Relaxed surfaces of AlF3 (R-3c)

Miller indices refer to the conventional cell with roughly a = 4.9 Å, c = 12.4 Å. A slab's termination, or an adsorbate's site, needn't be the most stable one. Unless it was free, the lattice is the bulk crystal's, which may come from another functional.

A (0001) slab (12 Al and 36 F atoms), relaxed in r2SCAN:
48
Lattice="4.8841 0 0 0 8.4595 0 0 0 26.4028" pbc="T T F"
F 0.028 2.816 6.557
F 2.52 6.155 6.757
F 1.969 0.271 7.229
Al 2.354 7.27 7.954
Al 0.042 2.814 8.164
F 3.441 3.237 8.938
F 1.061 3.962 8.956
F 3.515 8.106 9.04
F 0.418 1.401 9.06
F 0.954 7.281 9.077
F 2.904 5.744 9.152
Al 2.478 4.333 10.07
Al 0.01 8.401 10.097
F 2.059 2.828 11.031
F 1.461 0.328 11.088
F 3.901 1.061 11.12
F 3.906 4.546 11.142
F 1.431 5.301 11.157
F 4.459 7.056 11.199
Al 2.454 1.417 12.127
Al 0.003 5.638 12.196
F 1.01 1.771 13.138
F 2.842 0 13.201
F 3.447 2.503 13.167
F 0.445 4.23 13.201
F 3.447 5.956 13.236
F 1.01 6.689 13.265
Al 0.003 2.821 14.207
Al 2.454 7.042 14.276
F 4.459 1.404 15.204
F 1.431 3.159 15.246
F 3.906 3.913 15.261
F 3.901 7.398 15.283
F 1.461 8.131 15.315
F 2.059 5.631 15.372
Al 0.01 0.059 16.306
Al 2.478 4.126 16.332
F 0.954 1.178 17.326
F 2.904 2.715 17.251
F 0.418 7.059 17.343
F 3.515 0.354 17.363
F 1.061 4.498 17.446
F 3.441 5.222 17.465
Al 0.042 5.646 18.239
Al 2.354 1.19 18.449
F 1.969 8.188 19.174
F 2.52 2.305 19.646
F 0.028 5.643 19.846
